Relaxed structures: Fm-3m MgO(100) on I41/amd BaCu2O2(001)

4 cells of MgO(100) on 1 of BaCu2O2(001), with [01-1] along [100]; the film is strained by −3.8% and −3.8% in the plane and +2.5% along its normal. The learned potential PET-MAD placed the film on the substrate, for up to three pairs of terminations. DFT then relaxed up to 6 Å on each side of the interface, with the rest of the substrate held and the rest of the film rigid, and the same atoms of each slab alone.

The interface (8 Ba, 16 Cu, 36 Mg and 52 O atoms), relaxed in r2SCAN+rVV10:
112
Lattice="5.6927 0 0 0 5.6927 0 0 0 51.2" pbc="T T F"
O 5.657 0.018 6.904
Cu 5.679 1.822 6.933
Ba 2.846 5.625 6.867
O 2.84 2.892 7.284
Cu 1.48 2.893 8.476
Cu 4.196 2.895 8.483
Ba 5.687 0.007 9.507
O 5.687 2.953 9.544
O 2.843 0.006 9.586
Cu 2.845 1.444 10.743
Cu 2.845 4.246 10.731
O 2.846 2.846 11.944
Ba 0 2.846 12.047
O 0 0 12.151
Cu 1.423 0 13.301
Cu 4.269 0 13.301
O 2.846 0 14.45
Ba 2.846 2.846 14.554
O 0 2.846 14.658
Cu 0 1.423 15.807
Cu 0 4.269 15.807
O 0 0 16.957
Ba 2.846 0 17.061
O 2.846 2.846 17.165
Cu 1.423 2.846 18.314
Cu 4.269 2.846 18.314
O 0 2.846 19.464
Ba 0 0 19.568
O 2.846 0 19.671
Cu 2.873 1.417 20.821
Cu 2.874 4.27 20.815
O 2.906 2.845 21.956
Ba 0.055 2.844 22.108
O 0.095 0.063 22.176
Cu 1.572 0.014 23.247
Cu 4.407 5.671 23.39
O 2.921 5.675 24.486
Ba 2.948 2.761 24.552
O 5.514 2.746 24.66
Cu 0.349 4.534 24.87
Mg 2.667 5.677 26.718
Mg 5.488 2.748 26.759
O 1.218 4.253 26.851
O 1.245 1.397 27.139
O 4.031 1.409 27.115
O 4.04 4.215 27.1
Mg 5.47 5.677 27.239
Mg 2.617 2.828 27.415
Mg 1.208 1.38 29.314
Mg 4.061 1.385 29.312
Mg 4.065 4.246 29.316
O 5.486 5.654 29.299
O 2.624 2.829 29.367
O 5.49 2.822 29.364
Mg 1.202 4.252 29.421
O 2.63 5.652 29.385
O 1.209 1.391 31.506
O 4.06 1.392 31.5
Mg 2.637 2.813 31.518
Mg 5.478 2.812 31.494
O 1.208 4.241 31.516
O 4.061 4.24 31.507
Mg 2.639 5.665 31.496
Mg 5.476 5.666 31.526
Mg 1.212 1.393 33.664
Mg 4.058 1.393 33.664
O 2.635 2.816 33.664
O 5.481 2.816 33.664
Mg 1.212 4.239 33.664
Mg 4.058 4.239 33.664
O 2.635 5.662 33.664
O 5.481 5.662 33.664
O 1.212 1.393 35.807
O 4.058 1.393 35.807
Mg 2.635 2.816 35.807
Mg 5.481 2.816 35.807
O 1.212 4.239 35.807
O 4.058 4.239 35.807
Mg 2.635 5.662 35.807
Mg 5.481 5.662 35.807
Mg 1.212 1.393 37.951
Mg 4.058 1.393 37.951
O 2.635 2.816 37.951
O 5.481 2.816 37.951
Mg 1.212 4.239 37.951
Mg 4.058 4.239 37.951
O 2.635 5.662 37.951
O 5.481 5.662 37.951
O 1.21 1.393 40.077
O 4.056 1.393 40.077
Mg 2.633 2.816 40.098
Mg 5.48 2.816 40.098
O 1.21 4.239 40.077
O 4.056 4.239 40.077
Mg 2.633 5.662 40.098
Mg 5.48 5.662 40.098
Mg 1.209 1.392 42.237
Mg 4.055 1.392 42.237
O 2.632 2.815 42.217
O 5.478 2.815 42.217
Mg 1.209 4.239 42.237
Mg 4.055 4.239 42.237
O 2.632 5.662 42.217
O 5.478 5.662 42.217
O 1.209 1.392 44.382
O 4.055 1.392 44.382
Mg 2.632 2.816 44.375
Mg 5.478 2.816 44.375
O 1.209 4.239 44.382
O 4.055 4.239 44.382
Mg 2.632 5.662 44.375
Mg 5.478 5.662 44.375

The strained slab of Fm-3m MgO(100) alone (36 Mg and 36 O atoms), relaxed in r2SCAN+rVV10:
72
Lattice="5.6927 0 0 0 5.6927 0 0 0 30.24" pbc="T T F"
O 1.311 1.347 6.496
O 4.157 1.347 6.496
Mg 2.734 2.771 6.532
Mg 5.58 2.771 6.532
O 1.311 4.194 6.496
O 4.157 4.194 6.496
Mg 2.734 5.617 6.532
Mg 5.58 5.617 6.532
Mg 1.311 1.347 8.668
Mg 4.157 1.347 8.668
O 2.734 2.771 8.674
O 5.58 2.771 8.674
Mg 1.311 4.194 8.668
Mg 4.157 4.194 8.668
O 2.734 5.617 8.674
O 5.58 5.617 8.674
O 1.311 1.347 10.824
O 4.157 1.347 10.824
Mg 2.734 2.771 10.824
Mg 5.58 2.771 10.824
O 1.311 4.194 10.824
O 4.157 4.194 10.824
Mg 2.734 5.617 10.824
Mg 5.58 5.617 10.824
Mg 1.311 1.347 12.976
Mg 4.157 1.347 12.976
O 2.734 2.771 12.976
O 5.581 2.771 12.976
Mg 1.311 4.194 12.976
Mg 4.157 4.194 12.976
O 2.734 5.617 12.976
O 5.581 5.617 12.976
O 1.311 1.347 15.12
O 4.157 1.347 15.12
Mg 2.734 2.771 15.12
Mg 5.581 2.771 15.12
O 1.311 4.194 15.12
O 4.157 4.194 15.12
Mg 2.734 5.617 15.12
Mg 5.581 5.617 15.12
Mg 1.311 1.347 17.263
Mg 4.157 1.347 17.263
O 2.734 2.771 17.263
O 5.581 2.771 17.263
Mg 1.311 4.194 17.263
Mg 4.157 4.194 17.263
O 2.734 5.617 17.263
O 5.581 5.617 17.263
O 1.31 1.347 19.39
O 4.156 1.347 19.39
Mg 2.733 2.77 19.411
Mg 5.579 2.77 19.411
O 1.31 4.194 19.39
O 4.156 4.194 19.39
Mg 2.733 5.617 19.411
Mg 5.579 5.617 19.411
Mg 1.308 1.347 21.549
Mg 4.155 1.347 21.549
O 2.732 2.77 21.529
O 5.578 2.77 21.529
Mg 1.308 4.193 21.549
Mg 4.155 4.193 21.549
O 2.732 5.617 21.529
O 5.578 5.617 21.529
O 1.308 1.347 23.695
O 4.155 1.347 23.695
Mg 2.732 2.77 23.687
Mg 5.578 2.77 23.687
O 1.308 4.194 23.695
O 4.155 4.194 23.695
Mg 2.732 5.617 23.687
Mg 5.578 5.617 23.687
